Relaxed structures: Pmmn CuTe(001) on I4/mmm Bi2O2Se(103)

5 cells of CuTe(001) on 2 of Bi2O2Se(103), with [2-10] along [010]; the film is strained by +4.4% and −1.3% in the plane and −2.0% along its normal. The learned potential PET-MAD placed the film on the substrate, for up to three pairs of terminations. DFT then relaxed up to 6 Å on each side of the interface, with the rest of the substrate held and the rest of the film rigid, and the same atoms of each slab alone.

The interface (32 Bi, 20 Cu, 32 O, 16 Se and 20 Te atoms), relaxed in r2SCAN+rVV10:
120
Lattice="-7.769 0 0 -1.9422 -8.4443 0 0 0 48" pbc="T T F"
O -7.798 -1.759 6.895
O -3.913 -1.759 6.895
Bi -7.792 -3.998 7.424
Bi -3.908 -3.998 7.424
Se -5.839 -6.453 7.689
Se -1.955 -6.453 7.689
Bi -5.907 -0.922 7.728
Bi -2.022 -0.922 7.728
O -5.847 -3.067 8.233
O -1.963 -3.067 8.233
O -7.778 -4.306 9.619
O -3.894 -4.306 9.619
Bi -7.773 -6.596 10.023
Bi -3.889 -6.596 10.023
Se -7.743 -0.81 10.253
Se -3.859 -0.81 10.253
Bi -5.838 -3.462 10.572
Bi -1.953 -3.462 10.572
O -5.835 -5.647 11.04
O -1.95 -5.647 11.04
O -7.769 -7.039 12.404
O -3.885 -7.039 12.404
Bi -5.827 -0.848 12.94
Bi -1.942 -0.848 12.94
Se -7.769 -3.487 13.107
Se -3.885 -3.487 13.107
Bi -5.827 -6.126 13.274
Bi -1.942 -6.126 13.274
O -5.827 -8.379 13.81
O -1.942 -8.379 13.81
O -5.827 -1.275 15.216
O -1.942 -1.275 15.216
Bi -5.827 -3.528 15.751
Bi -1.942 -3.528 15.751
Se -7.769 -6.167 15.919
Se -3.884 -6.167 15.919
Bi -7.769 -0.362 16.086
Bi -3.884 -0.362 16.086
O -7.769 -2.615 16.622
O -3.885 -2.615 16.622
O -5.827 -3.955 18.027
O -1.942 -3.955 18.027
Bi -5.827 -6.208 18.563
Bi -1.942 -6.208 18.563
Se -5.827 -0.403 18.73
Se -1.942 -0.403 18.73
Bi -7.769 -3.042 18.898
Bi -3.885 -3.042 18.898
O -7.769 -5.295 19.433
O -3.885 -5.295 19.433
O -5.827 -6.636 20.839
O -1.942 -6.636 20.839
Bi -7.769 -0.444 21.374
Bi -3.885 -0.444 21.374
Se -5.827 -3.084 21.542
Se -1.942 -3.084 21.542
Bi -7.769 -5.723 21.709
Bi -3.885 -5.723 21.709
O -7.769 -7.976 22.245
O -3.885 -7.976 22.245
O -7.784 -0.912 23.614
O -3.88 -0.916 23.611
Bi -7.804 -3.1 24.112
Bi -3.921 -3.094 24.105
Se -5.756 -5.782 24.435
Se -1.859 -5.794 24.413
Bi -7.799 -8.424 24.597
Bi -3.905 -8.42 24.593
O -5.848 -2.263 25.004
O -1.961 -2.262 25.039
O -7.81 -3.53 26.405
O -3.927 -3.522 26.402
Bi -7.96 -5.655 26.938
Bi -4.094 -5.649 26.947
Se -7.757 -0.177 26.969
Se -3.889 -0.206 27.006
Bi -2.006 -2.558 27.241
Bi -5.88 -2.55 27.235
O -2.029 -4.847 27.736
O -5.886 -4.829 27.825
Te -5.716 -7.073 30.594
Te -8.39 -5.43 30.637
Te -3.423 -3.72 30.593
Te -1.071 -0.355 30.565
Te -6.137 -1.996 30.709
Cu -1.911 -7.053 32.185
Cu -4.49 -5.466 32.215
Cu -7.31 -3.704 32.249
Cu -2.264 -2.02 32.197
Cu -4.824 -0.364 32.217
Cu -4.32 -7.974 32.787
Cu -7.032 -6.274 32.769
Cu -2.079 -4.534 32.772
Cu -4.665 -2.932 32.792
Cu -7.647 -1.112 32.805
Te -8.242 -7.954 34.334
Te -3.18 -6.258 34.392
Te -5.916 -4.557 34.364
Te -0.877 -2.903 34.387
Te -3.605 -1.179 34.403
Te -5.719 -7.104 37.629
Te -8.438 -5.416 37.629
Te -3.388 -3.727 37.629
Te -6.107 -2.038 37.629
Te -1.058 -0.349 37.629
Cu -1.83 -7.105 39.235
Cu -4.55 -5.416 39.235
Cu -7.269 -3.727 39.235
Cu -2.219 -2.038 39.235
Cu -4.938 -0.35 39.235
Cu -4.362 -7.956 39.785
Cu -7.081 -6.268 39.785
Cu -2.031 -4.579 39.785
Cu -4.751 -2.89 39.785
Cu -7.47 -1.201 39.785
Te -8.245 -7.957 41.401
Te -3.195 -6.268 41.401
Te -5.915 -4.579 41.401
Te -0.865 -2.89 41.401
Te -3.584 -1.201 41.401

The strained slab of Pmmn CuTe(001) alone (20 Cu and 20 Te atoms), relaxed in r2SCAN+rVV10:
40
Lattice="-7.769 0 0 -1.9422 -8.4443 0 0 0 24" pbc="T T F"
Te -5.709 -7.119 6.618
Te -8.428 -5.43 6.618
Te -3.378 -3.741 6.618
Te -6.098 -2.052 6.618
Te -1.048 -0.363 6.618
Cu -1.825 -7.119 8.22
Cu -4.544 -5.43 8.22
Cu -7.263 -3.741 8.22
Cu -2.213 -2.052 8.22
Cu -4.932 -0.363 8.22
Cu -4.35 -7.963 8.781
Cu -7.069 -6.274 8.781
Cu -2.019 -4.585 8.781
Cu -4.738 -2.896 8.781
Cu -7.457 -1.207 8.781
Te -8.234 -7.963 10.369
Te -3.184 -6.274 10.369
Te -5.903 -4.585 10.369
Te -0.853 -2.896 10.369
Te -3.573 -1.207 10.369
Te -5.704 -7.115 13.497
Te -8.423 -5.426 13.497
Te -3.373 -3.737 13.497
Te -6.092 -2.048 13.497
Te -1.042 -0.359 13.497
Cu -1.815 -7.115 15.103
Cu -4.534 -5.426 15.103
Cu -7.253 -3.738 15.103
Cu -2.204 -2.049 15.103
Cu -4.923 -0.36 15.103
Cu -4.347 -7.967 15.653
Cu -7.066 -6.278 15.653
Cu -2.016 -4.589 15.653
Cu -4.735 -2.9 15.653
Cu -7.454 -1.211 15.653
Te -8.23 -7.967 17.269
Te -3.18 -6.278 17.269
Te -5.899 -4.589 17.269
Te -0.849 -2.901 17.269
Te -3.569 -1.212 17.269
